Relaxed structures from a DFT study of P on Si's site at the extrinsic stacking fault on (111) in SiC (F-43m)

They can include metastable forms and reference structures, such as a clean host or a free molecule. Learned potentials proposed many of the starting structures, and made any amorphous part.

A guest at one site (C120PSi119, charge +1), relaxed in r2SCAN:
240
Lattice="9.2414 -5.3355 0 0 10.671 0 0 0 25.1666" pbc="T T T"
C 4.621 -2.668 1.88
C 7.702 -2.668 1.88
C 0.001 0 1.879
C 3.081 0 1.88
C 6.161 0 1.88
C 1.541 2.668 1.88
C 4.621 2.668 1.88
C 7.702 2.668 1.88
C 0.001 5.335 1.88
C 3.081 5.336 1.88
C 6.161 5.336 1.88
C 1.541 8.003 1.88
Si 6.161 -3.557 2.504
Si 1.541 -0.889 2.504
Si 4.621 -0.889 2.505
Si 7.702 -0.889 2.505
Si 0.001 1.779 2.504
Si 3.081 1.779 2.504
Si 6.161 1.778 2.505
Si 1.541 4.446 2.505
Si 4.621 4.446 2.505
Si 7.702 4.446 2.504
Si 0.001 7.114 2.504
Si 3.081 7.114 2.505
C 6.161 -3.557 4.396
C 1.541 -0.889 4.395
C 4.621 -0.889 4.397
C 7.702 -0.889 4.397
C 0.001 1.779 4.395
C 3.081 1.779 4.396
C 6.161 1.778 4.397
C 1.541 4.447 4.397
C 4.621 4.446 4.397
C 7.701 4.446 4.395
C 0.001 7.114 4.396
C 3.081 7.114 4.397
Si 7.701 -4.446 5.016
Si 3.081 -1.779 5.018
Si 6.162 -1.779 5.019
Si 1.541 0.89 5.016
Si 4.621 0.889 5.019
Si 7.702 0.89 5.019
Si 0.001 3.557 5.018
Si 3.081 3.557 5.019
Si 6.161 3.557 5.018
Si 1.541 6.225 5.019
Si 4.621 6.224 5.019
Si 0.001 8.892 5.016
C 7.701 -4.446 6.91
C 3.081 -1.778 6.913
C 6.162 -1.779 6.914
C 1.541 0.89 6.91
C 4.62 0.889 6.914
C 7.701 0.89 6.914
C 0 3.557 6.913
C 3.08 3.557 6.914
C 6.161 3.557 6.913
C 1.541 6.226 6.914
C 4.622 6.224 6.914
C 0 8.892 6.91
Si 4.622 -2.668 7.533
Si 7.703 -2.668 7.532
Si 0 0 7.521
Si 3.08 -0.001 7.532
Si 6.161 0 7.534
Si 1.54 2.667 7.532
Si 4.621 2.668 7.533
Si 7.701 2.669 7.532
Si 0 5.336 7.533
Si 3.081 5.336 7.534
Si 6.162 5.335 7.532
Si 1.541 8.005 7.532
C 4.621 -2.668 9.426
C 7.704 -2.671 9.432
C 0 0 9.416
C 3.077 -0.001 9.432
C 6.161 0 9.429
C 1.538 2.665 9.432
C 4.621 2.668 9.426
C 7.703 2.672 9.432
C 0 5.336 9.426
C 3.081 5.336 9.429
C 6.165 5.335 9.432
C 1.539 8.007 9.432
Si 1.532 -0.884 10.039
Si 0 1.769 10.039
Si 7.71 4.451 10.039
Si 6.159 -3.556 10.054
Si 4.62 -0.89 10.053
Si 7.703 -0.89 10.053
Si 3.083 1.78 10.054
Si 6.161 1.78 10.053
Si 1.54 4.446 10.053
Si 4.622 4.446 10.053
Si 0 7.112 10.054
Si 3.081 7.115 10.053
C 4.608 -0.887 11.949
C 7.706 -0.901 11.949
C 6.17 1.788 11.949
C 1.536 4.434 11.949
C 4.634 4.449 11.949
C 3.072 7.124 11.949
C 6.157 -3.554 11.951
C 1.487 -0.858 11.97
C 0 1.717 11.97
C 3.086 1.781 11.951
C 7.755 4.477 11.97
C 0 7.109 11.951
Si 4.615 -2.664 12.58
Si 7.685 -2.671 12.586
P 0 0 12.578
Si 3.086 0.016 12.586
Si 6.161 0 12.578
Si 1.557 2.664 12.586
Si 4.627 2.672 12.58
Si 7.713 2.655 12.586
Si 0 5.328 12.58
Si 3.081 5.336 12.578
Si 6.156 5.352 12.586
Si 1.529 7.991 12.586
C 0 0 14.398
C 4.62 -2.667 14.461
C 7.701 -2.667 14.461
C 3.082 0 14.461
C 6.161 0 14.46
C 1.541 2.669 14.461
C 4.622 2.668 14.461
C 7.701 2.667 14.461
C 0 5.334 14.461
C 3.081 5.336 14.46
C 6.16 5.336 14.461
C 1.541 8.002 14.461
Si 7.687 -4.438 15.092
Si 3.083 -1.78 15.101
Si 6.158 -1.776 15.101
Si 1.556 0.898 15.092
Si 4.625 0.891 15.101
Si 7.701 0.885 15.101
Si 0 3.56 15.101
Si 3.085 3.559 15.101
Si 6.159 3.556 15.101
Si 1.541 6.22 15.101
Si 4.617 6.227 15.101
Si 0 8.875 15.092
C 7.708 -4.45 16.974
C 3.082 -1.779 16.985
C 6.162 -1.779 16.986
C 1.535 0.886 16.974
C 4.621 0.889 16.986
C 7.702 0.89 16.986
C 0 3.558 16.985
C 3.08 3.557 16.986
C 6.161 3.557 16.985
C 1.541 6.226 16.986
C 4.622 6.224 16.986
C 0.001 8.9 16.974
Si 4.622 -2.668 17.618
Si 7.703 -2.667 17.615
Si 0.001 0 17.617
Si 3.081 -0.002 17.615
Si 6.161 0 17.619
Si 1.539 2.669 17.615
Si 4.62 2.667 17.618
Si 7.7 2.669 17.615
Si 0.001 5.336 17.618
Si 3.081 5.336 17.619
Si 6.161 5.334 17.615
Si 1.542 8.004 17.615
C 4.621 -2.668 19.499
C 7.702 -2.67 19.496
C 0.001 0 19.496
C 3.079 0.001 19.496
C 6.161 0 19.499
C 1.541 2.666 19.496
C 4.622 2.668 19.499
C 7.703 2.669 19.496
C 0.001 5.335 19.499
C 3.081 5.336 19.499
C 6.163 5.336 19.496
C 1.539 8.004 19.496
Si 6.161 -3.557 20.13
Si 1.541 -0.889 20.13
Si 4.621 -0.889 20.13
Si 7.702 -0.89 20.13
Si 0.001 1.778 20.13
Si 3.081 1.779 20.13
Si 6.162 1.779 20.13
Si 1.541 4.446 20.13
Si 4.622 4.447 20.13
Si 7.702 4.446 20.13
Si 0.001 7.114 20.13
Si 3.08 7.114 20.13
C 6.161 -3.557 22.014
C 1.541 -0.889 22.013
C 4.621 -0.889 22.014
C 7.702 -0.89 22.014
C 0.001 1.778 22.013
C 3.081 1.779 22.014
C 6.162 1.779 22.014
C 1.541 4.446 22.014
C 4.622 4.447 22.014
C 7.702 4.446 22.013
C 0.001 7.114 22.014
C 3.08 7.114 22.014
Si 7.702 -4.446 22.643
Si 3.081 -1.778 22.643
Si 6.161 -1.778 22.643
Si 1.541 0.889 22.643
Si 4.621 0.89 22.643
Si 7.702 0.889 22.643
Si 0.001 3.557 22.643
Si 3.081 3.557 22.643
Si 6.162 3.557 22.643
Si 1.541 6.224 22.643
Si 4.621 6.225 22.643
Si 0.001 8.892 22.643
C 7.702 -4.446 24.53
C 3.081 -1.778 24.53
C 6.161 -1.778 24.53
C 1.541 0.889 24.53
C 4.621 0.889 24.53
C 7.702 0.889 24.53
C 0.001 3.557 24.53
C 3.081 3.557 24.53
C 6.162 3.557 24.53
C 1.541 6.225 24.53
C 4.621 6.225 24.53
C 0.001 8.892 24.53
Si 4.621 -2.668 25.157
Si 7.702 -2.668 25.157
Si 0.001 0 25.157
Si 3.081 0 25.157
Si 6.161 0 25.157
Si 1.541 2.668 25.157
Si 4.621 2.668 25.157
Si 7.702 2.668 25.157
Si 0.001 5.335 25.157
Si 3.081 5.336 25.157
Si 6.161 5.336 25.157
Si 1.541 8.003 25.157

A guest at one site (C120PSi119, charge +1), relaxed in r2SCAN:
240
Lattice="9.2414 -5.3355 0 0 10.671 0 0 0 25.1666" pbc="T T T"
C 4.621 -2.668 1.879
C 7.701 -2.668 1.878
C 0 0 1.878
C 3.081 0 1.878
C 6.161 0 1.879
C 1.541 2.668 1.878
C 4.621 2.668 1.878
C 7.702 2.668 1.879
C 0 5.335 1.879
C 3.081 5.335 1.879
C 6.162 5.336 1.879
C 1.541 8.003 1.878
Si 6.161 -3.557 2.506
Si 1.541 -0.889 2.505
Si 4.621 -0.889 2.506
Si 7.701 -0.889 2.506
Si 0 1.779 2.505
Si 3.081 1.779 2.505
Si 6.162 1.779 2.506
Si 1.541 4.446 2.506
Si 4.621 4.446 2.506
Si 7.702 4.446 2.506
Si 0 7.114 2.506
Si 3.081 7.114 2.506
C 6.161 -3.557 4.395
C 1.541 -0.889 4.395
C 4.621 -0.889 4.395
C 7.701 -0.889 4.395
C 0 1.779 4.395
C 3.081 1.779 4.395
C 6.162 1.779 4.395
C 1.541 4.446 4.395
C 4.621 4.446 4.395
C 7.702 4.446 4.395
C 0 7.114 4.395
C 3.081 7.114 4.395
Si 7.702 -4.446 5.019
Si 3.081 -1.779 5.019
Si 6.161 -1.778 5.02
Si 1.541 0.889 5.019
Si 4.621 0.889 5.019
Si 7.702 0.889 5.021
Si 0 3.557 5.019
Si 3.081 3.557 5.019
Si 6.162 3.557 5.02
Si 1.541 6.224 5.02
Si 4.621 6.225 5.021
Si 0 8.892 5.019
C 7.702 -4.446 6.911
C 3.081 -1.779 6.911
C 6.161 -1.778 6.912
C 1.541 0.889 6.911
C 4.621 0.889 6.911
C 7.702 0.889 6.914
C 0 3.557 6.911
C 3.081 3.557 6.911
C 6.162 3.557 6.912
C 1.541 6.224 6.912
C 4.621 6.225 6.914
C 0.001 8.892 6.911
Si 4.621 -2.667 7.534
Si 7.701 -2.668 7.533
Si 0 0 7.531
Si 3.081 0 7.531
Si 6.161 0 7.535
Si 1.541 2.668 7.531
Si 4.622 2.668 7.533
Si 7.702 2.668 7.535
Si 0.001 5.335 7.535
Si 3.081 5.335 7.535
Si 6.162 5.335 7.534
Si 1.541 8.003 7.533
C 4.62 -2.667 9.429
C 7.701 -2.667 9.426
C 0.001 0 9.426
C 3.08 0 9.426
C 6.16 0 9.429
C 1.541 2.667 9.426
C 4.622 2.668 9.426
C 7.703 2.669 9.429
C 0.001 5.334 9.429
C 3.08 5.334 9.429
C 6.163 5.336 9.429
C 1.541 8.002 9.426
Si -0.001 1.779 10.046
Si 3.082 1.779 10.046
Si 1.541 9.78 10.046
Si 6.161 -3.556 10.053
Si 4.619 -0.888 10.054
Si 7.701 -0.889 10.053
Si 6.162 1.779 10.053
Si 1.541 4.443 10.054
Si 4.623 4.446 10.053
Si 7.704 4.448 10.054
Si 0.001 7.113 10.053
Si 3.081 7.113 10.053
C 9.24 -3.556 11.949
C 3.083 1.779 11.949
C 1.541 9.779 11.949
C 6.159 -3.555 11.952
C 4.614 -0.885 11.962
C 7.698 -0.889 11.952
C 6.164 1.781 11.952
C 1.541 4.438 11.962
C 4.624 4.447 11.952
C 7.709 4.45 11.962
C 0.002 7.111 11.952
C 3.08 7.111 11.952
Si 7.697 -2.665 12.569
Si 0.01 0.006 12.556
Si 3.071 0.006 12.556
Si 6.16 0.004 12.572
Si 9.24 -0.004 12.572
Si 1.541 2.656 12.556
Si 4.626 2.67 12.569
Si 7.706 2.667 12.572
Si 3.083 5.332 12.572
Si 6.163 5.339 12.571
Si 1.541 7.997 12.569
Si 4.617 8.003 12.572
C 4.612 -2.659 14.462
C 7.697 -2.665 14.461
C 0.052 0.03 14.48
C 3.029 0.03 14.48
C 6.149 0.003 14.462
C 1.541 2.608 14.48
C 4.626 2.67 14.461
C 7.711 2.677 14.462
C 0.004 5.323 14.462
C 3.078 5.323 14.462
C 6.174 5.339 14.461
C 1.541 7.998 14.461
Si 7.697 -4.429 15.106
Si 6.155 -1.775 15.099
Si 9.225 -1.783 15.106
P 1.541 0.889 15.091
Si 4.626 0.906 15.106
Si 7.702 0.889 15.099
Si 3.098 3.552 15.106
Si 6.168 3.561 15.099
Si 1.541 6.217 15.099
Si 4.621 6.225 15.098
Si 0.013 8.88 15.106
Si 3.069 8.88 15.106
C 1.541 0.889 16.922
C 7.7 -4.444 16.988
C 6.161 -1.778 16.988
C 9.239 -1.779 16.988
C 4.622 0.892 16.988
C 7.702 0.889 16.986
C 3.084 3.557 16.988
C 6.162 3.557 16.988
C 1.541 6.224 16.988
C 4.621 6.225 16.986
C 0.002 8.89 16.988
C 3.08 8.89 16.988
Si 4.624 -2.67 17.62
Si 7.698 -2.666 17.624
Si 3.096 -0.008 17.609
Si 6.165 -0.001 17.62
Si 1.541 2.685 17.609
Si 4.625 2.67 17.624
Si 7.699 2.665 17.62
Si 0 5.339 17.62
Si 3.082 5.339 17.62
Si 6.158 5.335 17.62
Si 9.227 5.327 17.609
Si 1.541 7.999 17.624
C 4.62 -2.668 19.499
C 7.7 -2.667 19.501
C 0.007 0.004 19.486
C 3.074 0.004 19.486
C 6.161 0.001 19.499
C 1.541 2.66 19.486
C 4.622 2.668 19.501
C 7.703 2.668 19.499
C 0 5.335 19.499
C 3.081 5.334 19.499
C 6.162 5.337 19.499
C 1.541 8.002 19.501
Si 6.16 -3.556 20.134
Si 4.62 -0.889 20.128
Si 7.701 -0.888 20.134
Si -0.001 1.779 20.129
Si 3.082 1.779 20.129
Si 6.162 1.779 20.134
Si 1.541 4.446 20.128
Si 4.622 4.447 20.134
Si 7.702 4.447 20.128
Si 0 7.113 20.134
Si 3.081 7.113 20.134
Si 1.541 9.78 20.129
C 6.161 -3.556 22.015
C 1.541 -0.888 22.011
C 4.618 -0.888 22.01
C 7.701 -0.889 22.015
C 0.001 1.778 22.011
C 3.08 1.778 22.011
C 6.162 1.779 22.015
C 1.541 4.443 22.011
C 4.622 4.447 22.015
C 7.704 4.448 22.01
C 0 7.113 22.015
C 3.081 7.113 22.015
Si 7.702 -4.445 22.645
Si 3.08 -1.779 22.645
Si 6.16 -1.778 22.645
Si 1.541 0.889 22.644
Si 4.621 0.89 22.645
Si 7.702 0.889 22.647
Si 0 3.557 22.645
Si 3.081 3.557 22.645
Si 6.163 3.558 22.645
Si 1.541 6.223 22.645
Si 4.621 6.225 22.647
Si 0.001 8.893 22.645
C 7.702 -4.446 24.529
C 3.08 -1.778 24.529
C 6.16 -1.778 24.529
C 1.541 0.889 24.528
C 4.621 0.89 24.529
C 7.702 0.889 24.53
C 0 3.557 24.529
C 3.081 3.557 24.529
C 6.162 3.558 24.529
C 1.541 6.224 24.529
C 4.621 6.225 24.53
C 0.001 8.893 24.529
Si 4.621 -2.668 25.159
Si 7.701 -2.667 25.158
Si 0.001 0 25.158
Si 3.081 0 25.158
Si 6.161 0 25.159
Si 1.541 2.668 25.158
Si 4.622 2.668 25.158
Si 7.702 2.668 25.159
Si 0 5.335 25.159
Si 3.081 5.335 25.159
Si 6.162 5.336 25.159
Si 1.541 8.003 25.158

A guest at one site (C120PSi119, charge +1), relaxed in r2SCAN:
240
Lattice="9.2414 -5.3355 0 0 10.671 0 0 0 25.1666" pbc="T T T"
C 4.621 -2.668 1.881
C 7.701 -2.669 1.881
C 3.08 -0.001 1.881
C 6.162 -0.001 1.882
C 1.54 2.667 1.881
C 4.621 2.667 1.881
C 7.701 2.667 1.881
C 0 5.335 1.881
C 3.08 5.336 1.882
C 6.161 5.335 1.881
C 1.54 8.003 1.881
C -0.001 10.67 1.882
Si 6.161 -3.558 2.503
Si 4.621 -0.891 2.503
Si 7.702 -0.891 2.504
Si -0.001 1.778 2.503
Si 3.08 1.778 2.501
Si 6.161 1.778 2.503
Si 1.54 4.446 2.503
Si 4.621 4.446 2.503
Si 7.7 4.445 2.504
Si 0 7.113 2.503
Si 3.08 7.115 2.504
Si 1.54 9.781 2.503
C 6.161 -3.558 4.396
C 9.24 -3.558 4.397
C 4.621 -0.891 4.397
C 7.704 -0.892 4.4
C 3.08 1.778 4.396
C 6.161 1.777 4.397
C 1.54 4.446 4.397
C 4.62 4.446 4.397
C 7.698 4.444 4.4
C 0 7.113 4.396
C 3.08 7.116 4.4
C 1.539 9.781 4.397
Si 3.08 -1.776 5.02
Si 6.162 -1.78 5.018
Si 1.539 0.888 5.012
Si 4.622 0.888 5.012
Si 7.703 0.888 5.018
Si 0.003 3.554 5.02
Si 3.08 3.558 5.012
Si 6.158 3.554 5.02
Si 9.239 3.555 5.018
Si 1.54 6.226 5.018
Si 4.621 6.226 5.018
Si 7.699 6.223 5.018
C 3.08 -1.771 6.923
C 6.164 -1.78 6.912
C 1.538 0.887 6.91
C 4.622 0.887 6.91
C 7.703 0.886 6.912
C 0.007 3.552 6.923
C 3.08 3.558 6.91
C 6.153 3.552 6.923
C 9.238 3.555 6.912
C 1.541 6.227 6.912
C 4.62 6.227 6.912
C 7.698 6.222 6.912
Si 4.623 -2.665 7.535
Si 7.703 -2.672 7.535
Si 3.08 0.01 7.52
Si 6.166 -0.004 7.532
Si 1.55 2.661 7.52
Si 4.61 2.661 7.52
Si 7.699 2.663 7.535
Si 0.004 5.335 7.534
Si 3.08 5.341 7.532
Si 6.157 5.335 7.535
Si 9.236 5.332 7.532
Si 1.538 8.006 7.534
C 4.617 -2.656 9.425
C 7.713 -2.672 9.425
C 6.165 -0.003 9.424
C 3.08 0.059 9.444
C 1.592 2.637 9.444
C 4.568 2.637 9.444
C 7.688 2.664 9.425
C 0.009 5.326 9.425
C 3.08 5.34 9.424
C 6.152 5.326 9.425
C 9.236 5.332 9.424
C 1.543 8.015 9.425
Si 6.161 -3.558 10.061
Si 9.236 -3.575 10.069
Si 4.638 -0.886 10.069
Si 7.708 -0.894 10.062
P 3.08 1.778 10.055
Si 6.165 1.761 10.069
Si 7.694 4.442 10.062
Si 1.552 4.458 10.069
Si 4.608 4.459 10.069
Si 0 7.113 10.061
Si 3.08 7.121 10.062
Si 1.523 9.785 10.069
C 6.161 -3.558 11.949
C 3.08 1.778 11.886
C 0 7.113 11.949
C 9.24 -3.56 11.951
C 4.623 -0.89 11.951
C 7.702 -0.89 11.95
C 6.162 1.776 11.951
C 1.541 4.448 11.951
C 4.619 4.448 11.951
C 7.7 4.445 11.95
C 3.08 7.114 11.95
C 1.538 9.781 11.951
Si 7.698 -2.668 12.582
Si 3.081 -0.018 12.572
Si 6.165 -0.003 12.586
Si 9.239 0.002 12.582
Si 1.525 2.676 12.572
Si 4.635 2.676 12.573
Si 7.704 2.668 12.582
Si 3.08 5.339 12.586
Si 6.163 5.337 12.582
Si 9.238 5.333 12.586
Si 1.539 7.999 12.582
Si 4.622 7.999 12.582
C 3.081 0.007 14.449
C 1.547 2.663 14.449
C 4.614 2.663 14.449
C 4.621 -2.667 14.461
C 7.702 -2.669 14.461
C 6.162 -0.001 14.463
C 7.701 2.666 14.461
C 0.001 5.335 14.461
C 3.081 5.336 14.463
C 6.16 5.335 14.461
C 1.54 8.004 14.461
C -0.001 10.67 14.463
Si 3.081 -1.778 15.095
Si 6.162 -1.78 15.101
Si 1.539 0.888 15.096
Si 4.622 0.888 15.096
Si 7.702 0.888 15.101
Si 0.001 3.556 15.095
Si 3.081 3.558 15.096
Si 6.161 3.556 15.095
Si 1.54 6.225 15.101
Si 4.621 6.225 15.101
Si 7.7 6.224 15.101
Si -0.001 8.891 15.101
C 3.081 -1.776 16.983
C 6.162 -1.779 16.987
C 1.541 0.889 16.983
C 4.621 0.889 16.983
C 7.702 0.888 16.987
C 0.003 3.555 16.983
C 3.081 3.556 16.983
C 6.159 3.555 16.983
C 1.541 6.225 16.987
C 4.621 6.225 16.987
C 7.701 6.224 16.987
C 0 8.892 16.987
Si 4.621 -2.667 17.616
Si 7.702 -2.669 17.616
Si 0 -0.001 17.616
Si 3.081 0 17.616
Si 6.162 -0.001 17.616
Si 1.541 2.667 17.615
Si 4.62 2.667 17.615
Si 7.701 2.667 17.616
Si 0.001 5.335 17.616
Si 3.081 5.335 17.616
Si 6.16 5.335 17.616
Si 1.541 8.004 17.616
C 4.621 -2.668 19.499
C 7.702 -2.668 19.499
C 0.001 0 19.499
C 3.081 0 19.499
C 6.161 0 19.499
C 1.541 2.667 19.499
C 4.621 2.667 19.499
C 7.701 2.667 19.499
C 0.001 5.334 19.499
C 3.081 5.335 19.499
C 6.161 5.334 19.499
C 1.541 8.003 19.499
Si 6.161 -3.558 20.128
Si 1.541 -0.89 20.129
Si 4.621 -0.89 20.129
Si 7.701 -0.89 20.129
Si 0.001 1.778 20.129
Si 3.081 1.778 20.129
Si 6.161 1.778 20.129
Si 1.541 4.446 20.129
Si 4.621 4.446 20.129
Si 7.702 4.446 20.129
Si 0 7.114 20.128
Si 3.081 7.113 20.129
C 6.161 -3.558 22.015
C 1.541 -0.89 22.015
C 4.621 -0.89 22.015
C 7.701 -0.89 22.015
C 0 1.778 22.015
C 3.081 1.778 22.016
C 6.161 1.778 22.015
C 1.541 4.446 22.015
C 4.621 4.446 22.015
C 7.702 4.446 22.015
C 0 7.113 22.015
C 3.081 7.113 22.015
Si 7.701 -4.447 22.642
Si 3.081 -1.779 22.642
Si 6.161 -1.779 22.642
Si 1.54 0.889 22.643
Si 4.621 0.889 22.643
Si 7.701 0.889 22.642
Si 0 3.556 22.642
Si 3.081 3.557 22.643
Si 6.161 3.556 22.642
Si 1.54 6.224 22.642
Si 4.621 6.224 22.642
Si 0 8.892 22.642
C 7.701 -4.447 24.531
C 3.081 -1.779 24.531
C 6.161 -1.779 24.531
C 1.54 0.888 24.532
C 4.621 0.888 24.532
C 7.701 0.889 24.531
C 0 3.556 24.531
C 3.081 3.557 24.532
C 6.161 3.556 24.531
C 1.54 6.224 24.531
C 4.621 6.224 24.531
C 0 8.892 24.531
Si 4.621 -2.668 25.156
Si 7.701 -2.668 25.156
Si 0 -0.001 25.156
Si 3.081 -0.001 25.156
Si 6.161 -0.001 25.156
Si 1.54 2.667 25.156
Si 4.621 2.667 25.156
Si 7.701 2.667 25.156
Si 0 5.335 25.156
Si 3.081 5.335 25.156
Si 6.161 5.335 25.156
Si 1.54 8.003 25.156

A guest at one site (C120PSi119, charge +1), relaxed in r2SCAN:
240
Lattice="9.2414 -5.3355 0 0 10.671 0 0 0 25.1666" pbc="T T T"
C 4.62 -2.667 1.877
C 7.701 -2.668 1.877
C 0 0 1.877
C 3.08 0 1.877
C 6.161 0 1.879
C 1.54 2.667 1.877
C 4.622 2.668 1.877
C 7.701 2.668 1.877
C 0 5.334 1.877
C 3.08 5.335 1.879
C 6.161 5.336 1.877
C 1.54 8.003 1.877
Si 6.16 -3.557 2.507
Si 1.54 -0.889 2.507
Si 4.62 -0.889 2.507
Si 7.701 -0.89 2.507
Si 0 1.778 2.507
Si 3.081 1.779 2.507
Si 6.161 1.778 2.507
Si 1.54 4.446 2.507
Si 4.621 4.446 2.507
Si 7.701 4.446 2.507
Si 0 7.113 2.507
Si 3.08 7.114 2.507
C 6.16 -3.557 4.394
C 1.54 -0.889 4.394
C 4.62 -0.889 4.394
C 7.701 -0.89 4.394
C 0 1.778 4.394
C 3.081 1.779 4.394
C 6.161 1.778 4.394
C 1.54 4.446 4.394
C 4.621 4.446 4.394
C 7.701 4.446 4.394
C 0 7.114 4.394
C 3.08 7.114 4.394
Si 7.701 -4.446 5.021
Si 3.08 -1.779 5.021
Si 6.161 -1.779 5.021
Si 1.54 0.889 5.021
Si 4.621 0.889 5.021
Si 7.701 0.889 5.021
Si 0 3.557 5.021
Si 3.081 3.557 5.021
Si 6.161 3.557 5.021
Si 1.54 6.224 5.021
Si 4.62 6.225 5.021
Si 0 8.892 5.021
C 7.701 -4.446 6.91
C 3.08 -1.779 6.911
C 6.161 -1.779 6.911
C 1.54 0.889 6.91
C 4.621 0.889 6.911
C 7.701 0.889 6.911
C 0 3.557 6.911
C 3.081 3.557 6.911
C 6.161 3.557 6.911
C 1.54 6.224 6.911
C 4.62 6.225 6.911
C 0 8.892 6.91
Si 4.62 -2.668 7.535
Si 7.701 -2.668 7.535
Si 0 0 7.534
Si 3.081 0 7.535
Si 6.161 0 7.535
Si 1.54 2.668 7.535
Si 4.621 2.668 7.535
Si 7.701 2.667 7.535
Si 0 5.335 7.535
Si 3.08 5.335 7.535
Si 6.161 5.336 7.535
Si 1.54 8.003 7.535
C 4.62 -2.668 9.427
C 7.701 -2.668 9.426
C 0 0 9.425
C 3.081 0 9.426
C 6.161 0 9.427
C 1.54 2.668 9.426
C 4.621 2.668 9.427
C 7.701 2.667 9.426
C 0 5.335 9.427
C 3.08 5.335 9.427
C 6.161 5.336 9.426
C 1.54 8.003 9.426
Si 6.161 -3.557 10.053
Si 1.541 -0.89 10.051
Si 4.62 -0.889 10.054
Si 7.701 -0.89 10.054
Si 0 1.779 10.051
Si 3.08 1.778 10.053
Si 6.161 1.778 10.054
Si 1.54 4.446 10.054
Si 4.621 4.446 10.054
Si 7.7 4.446 10.051
Si 0 7.114 10.053
Si 3.08 7.114 10.054
C 1.541 -0.89 11.95
C 7.701 4.446 11.95
C 6.161 -3.557 11.952
C 4.62 -0.889 11.954
C 7.701 -0.891 11.954
C 0 1.779 11.95
C 3.08 1.778 11.952
C 6.162 1.779 11.954
C 1.54 4.445 11.954
C 4.621 4.447 11.954
C 0 7.114 11.952
C 3.079 7.114 11.954
Si 4.62 -2.668 12.571
Si 7.701 -2.669 12.57
Si 0 0 12.558
Si 3.079 0 12.57
Si 6.161 0 12.572
Si 1.54 2.666 12.57
Si 4.621 2.668 12.571
Si 7.702 2.668 12.57
Si 0 5.335 12.571
Si 3.08 5.335 12.572
Si 6.162 5.336 12.57
Si 1.539 8.003 12.57
C 4.621 -2.668 14.464
C 7.702 -2.672 14.469
C 0 0 14.453
C 3.076 0.001 14.469
C 6.161 0 14.466
C 1.539 2.664 14.469
C 4.621 2.668 14.464
C 7.704 2.671 14.469
C 0 5.335 14.464
C 3.08 5.335 14.466
C 6.165 5.336 14.469
C 1.537 8.006 14.469
Si 7.709 -4.451 15.076
Si 3.082 -1.78 15.091
Si 6.161 -1.78 15.09
Si 1.531 0.884 15.077
Si 4.619 0.89 15.09
Si 7.702 0.89 15.09
Si 0 3.559 15.092
Si 3.08 3.555 15.09
Si 6.159 3.556 15.091
Si 1.539 6.225 15.09
Si 4.622 6.225 15.09
Si 0 8.902 15.077
C 7.755 -4.477 17.007
C 3.085 -1.781 16.988
C 6.169 -1.788 16.987
C 1.486 0.858 17.008
C 4.608 0.887 16.987
C 7.705 0.901 16.987
C 3.072 3.547 16.987
C 0 3.562 16.988
C 6.156 3.554 16.988
C 1.536 6.237 16.987
C 4.633 6.222 16.987
C 0 8.954 17.008
Si 4.627 -2.672 17.618
Si 7.712 -2.656 17.624
P 0 0 17.616
Si 3.085 -0.016 17.624
Si 6.161 0 17.615
Si 1.529 2.68 17.624
Si 4.614 2.664 17.618
Si 7.685 2.671 17.624
Si 0 5.343 17.618
Si 3.08 5.335 17.615
Si 6.156 5.32 17.624
Si 1.556 8.006 17.624
C 0 0 19.436
C 4.621 -2.669 19.5
C 7.7 -2.667 19.5
C 3.081 0 19.5
C 6.161 0 19.498
C 1.541 2.668 19.5
C 4.62 2.667 19.5
C 7.701 2.666 19.5
C 0 5.336 19.5
C 3.08 5.335 19.498
C 6.16 5.336 19.5
C 1.54 8.002 19.5
Si 6.158 -3.556 20.135
Si 1.555 -0.898 20.125
Si 4.625 -0.891 20.134
Si 7.7 -0.885 20.134
Si 0 1.796 20.125
Si 3.083 1.78 20.135
Si 6.157 1.776 20.134
Si 4.616 4.444 20.134
Si 7.686 4.437 20.125
Si 1.541 4.451 20.134
Si 0 7.111 20.136
Si 3.084 7.111 20.134
C 6.16 -3.557 22.015
C 1.533 -0.885 22.002
C 4.62 -0.889 22.014
C 7.701 -0.89 22.014
C 0 1.77 22.002
C 3.081 1.779 22.015
C 6.162 1.778 22.014
C 1.541 4.445 22.014
C 4.621 4.447 22.014
C 7.708 4.45 22.002
C 0 7.113 22.015
C 3.079 7.114 22.014
Si 7.7 -4.446 22.645
Si 3.08 -1.778 22.643
Si 6.16 -1.778 22.648
Si 1.541 0.89 22.645
Si 4.621 0.889 22.648
Si 7.701 0.888 22.648
Si 0 3.556 22.643
Si 3.081 3.557 22.648
Si 6.161 3.557 22.643
Si 1.54 6.224 22.648
Si 4.62 6.225 22.648
Si 0 8.891 22.645
C 7.702 -4.447 24.526
C 3.078 -1.777 24.525
C 6.16 -1.779 24.529
C 1.539 0.889 24.526
C 4.621 0.889 24.529
C 7.701 0.889 24.53
C 0 3.554 24.525
C 3.081 3.557 24.529
C 6.163 3.558 24.525
C 1.54 6.224 24.53
C 4.62 6.225 24.529
C 0 8.893 24.526
Si 4.619 -2.667 25.159
Si 7.701 -2.668 25.16
Si 0 0 25.159
Si 3.08 0 25.16
Si 6.161 0 25.161
Si 1.541 2.667 25.16
Si 4.622 2.668 25.159
Si 7.702 2.667 25.16
Si 0 5.334 25.16
Si 3.08 5.335 25.161
Si 6.161 5.336 25.16
Si 1.539 8.003 25.16
